Relaxed surfaces of TiGeSb (P4/nmm)

Miller indices refer to the conventional cell with roughly a = 3.7 Å, c = 8.2 Å. A slab's termination, or an adsorbate's site, needn't be the most stable one. Unless it was free, the lattice is the bulk crystal's, which may come from another functional.

A (001) slab (4 Ge, 4 Sb and 4 Ti atoms), relaxed in r2SCAN:
12
Lattice="3.7003 0 0 0 3.7003 0 0 0 29.2777" pbc="T T F"
Sb 2.775 2.775 7.462
Ti 0.925 0.925 8.451
Ge 2.775 0.925 10.533
Ge 0.925 2.775 10.533
Ti 2.775 2.775 12.539
Sb 0.925 0.925 13.678
Sb 2.775 2.775 15.6
Ti 0.925 0.925 16.739
Ge 2.775 0.925 18.745
Ge 0.925 2.775 18.745
Ti 2.775 2.775 20.826
Sb 0.925 0.925 21.816

A (001) slab with H added as an adsorbate (16 Ge, 1 H, 16 Sb and 16 Ti atoms), relaxed in r2SCAN with the first 24 atoms held:
49
Lattice="7.4007 0 0 0 7.4007 0 0 0 29.2777" pbc="T T F"
Sb 2.775 2.775 6.212
Sb 6.476 2.775 6.212
Sb 2.775 6.476 6.212
Sb 6.476 6.476 6.212
Ti 0.925 0.925 7.201
Ti 4.625 0.925 7.201
Ti 0.925 4.625 7.201
Ti 4.625 4.625 7.201
Ge 2.775 0.925 9.283
Ge 6.476 0.925 9.283
Ge 0.925 2.775 9.283
Ge 4.625 2.775 9.283
Ge 2.775 4.625 9.283
Ge 6.476 4.625 9.283
Ge 0.925 6.476 9.283
Ge 4.625 6.476 9.283
Ti 2.775 2.775 11.289
Ti 6.476 2.775 11.289
Ti 2.775 6.476 11.289
Ti 6.476 6.476 11.289
Sb 0.925 0.925 12.428
Sb 4.625 0.925 12.428
Sb 0.925 4.625 12.428
Sb 4.625 4.625 12.428
Sb 2.776 2.776 14.348
Sb 6.475 2.776 14.348
Sb 2.776 6.475 14.348
Sb 6.475 6.475 14.348
Ti 0.925 0.925 15.487
Ti 4.625 0.925 15.505
Ti 0.925 4.625 15.505
Ti 4.625 4.625 15.485
Ge 2.767 0.925 17.511
Ge 6.484 0.925 17.511
Ge 0.925 2.767 17.511
Ge 4.625 2.785 17.502
Ge 2.785 4.625 17.502
Ge 6.465 4.625 17.502
Ge 0.925 6.484 17.511
Ge 4.625 6.465 17.502
Ti 2.795 2.795 19.58
Ti 6.456 2.795 19.58
Ti 2.795 6.456 19.58
Ti 6.456 6.456 19.58
Sb 4.625 0.925 20.538
Sb 0.925 4.625 20.538
Sb 0.925 0.925 20.72
Sb 4.625 4.625 20.688
H 0.925 0.925 22.421

A (001) slab with H added as an adsorbate (16 Ge, 1 H, 16 Sb and 16 Ti atoms), relaxed in r2SCAN with the first 24 atoms held:
49
Lattice="7.4007 0 0 0 7.4007 0 0 0 29.2777" pbc="T T F"
Sb 2.775 2.775 6.212
Sb 6.476 2.775 6.212
Sb 2.775 6.476 6.212
Sb 6.476 6.476 6.212
Ti 0.925 0.925 7.201
Ti 4.625 0.925 7.201
Ti 0.925 4.625 7.201
Ti 4.625 4.625 7.201
Ge 2.775 0.925 9.283
Ge 6.476 0.925 9.283
Ge 0.925 2.775 9.283
Ge 4.625 2.775 9.283
Ge 2.775 4.625 9.283
Ge 6.476 4.625 9.283
Ge 0.925 6.476 9.283
Ge 4.625 6.476 9.283
Ti 2.775 2.775 11.289
Ti 6.476 2.775 11.289
Ti 2.775 6.476 11.289
Ti 6.476 6.476 11.289
Sb 0.925 0.925 12.428
Sb 4.625 0.925 12.428
Sb 0.925 4.625 12.428
Sb 4.625 4.625 12.428
Sb 2.777 2.776 14.345
Sb 6.474 2.776 14.345
Sb 2.78 6.476 14.35
Sb 6.47 6.476 14.35
Ti 0.925 0.915 15.486
Ti 4.625 0.926 15.508
Ti 0.925 4.638 15.484
Ti 4.625 4.622 15.498
Ge 0.925 2.779 17.447
Ge 2.767 0.919 17.504
Ge 6.484 0.919 17.504
Ge 4.625 2.782 17.482
Ge 2.77 4.618 17.511
Ge 6.481 4.618 17.511
Ge 0.925 6.476 17.534
Ge 4.625 6.468 17.496
H 0.925 2 19.599
Ti 2.715 2.784 19.57
Ti 6.536 2.784 19.57
Ti 2.761 6.464 19.59
Ti 6.49 6.464 19.59
Sb 4.625 0.948 20.415
Sb 4.625 4.599 20.49
Sb 0.925 4.657 20.749
Sb 0.925 0.748 21.05

A (001) slab with CH3 added as an adsorbate (1 C, 16 Ge, 3 H, 16 Sb and 16 Ti atoms), relaxed in r2SCAN with the first 24 atoms held:
52
Lattice="7.4007 0 0 0 7.4007 0 0 0 29.2777" pbc="T T F"
Sb 2.775 2.775 6.212
Sb 6.476 2.775 6.212
Sb 2.775 6.476 6.212
Sb 6.476 6.476 6.212
Ti 0.925 0.925 7.201
Ti 4.625 0.925 7.201
Ti 0.925 4.625 7.201
Ti 4.625 4.625 7.201
Ge 2.775 0.925 9.283
Ge 6.476 0.925 9.283
Ge 0.925 2.775 9.283
Ge 4.625 2.775 9.283
Ge 2.775 4.625 9.283
Ge 6.476 4.625 9.283
Ge 0.925 6.476 9.283
Ge 4.625 6.476 9.283
Ti 2.775 2.775 11.289
Ti 6.476 2.775 11.289
Ti 2.775 6.476 11.289
Ti 6.476 6.476 11.289
Sb 0.925 0.925 12.428
Sb 4.625 0.925 12.428
Sb 0.925 4.625 12.428
Sb 4.625 4.625 12.428
Sb 2.776 2.776 14.348
Sb 6.478 2.776 14.348
Sb 2.776 6.475 14.348
Sb 6.478 6.475 14.348
Ti 0.928 0.925 15.504
Ti 4.628 0.925 15.488
Ti 0.927 4.625 15.486
Ti 4.629 4.625 15.504
Ge 2.787 0.925 17.51
Ge 6.47 0.925 17.511
Ge 0.928 2.784 17.504
Ge 4.628 2.766 17.51
Ge 2.77 4.625 17.504
Ge 6.487 4.625 17.505
Ge 0.928 6.467 17.504
Ge 4.628 6.485 17.51
Ti 2.762 2.79 19.581
Ti 6.494 2.793 19.582
Ti 2.762 6.461 19.581
Ti 6.494 6.458 19.582
Sb 0.928 0.925 20.563
Sb 4.628 4.625 20.566
Sb 4.632 0.925 20.699
Sb 0.929 4.625 20.706
C 4.627 0.925 22.869
H 4.111 0.032 23.215
H 5.657 0.925 23.217
H 4.111 1.818 23.215
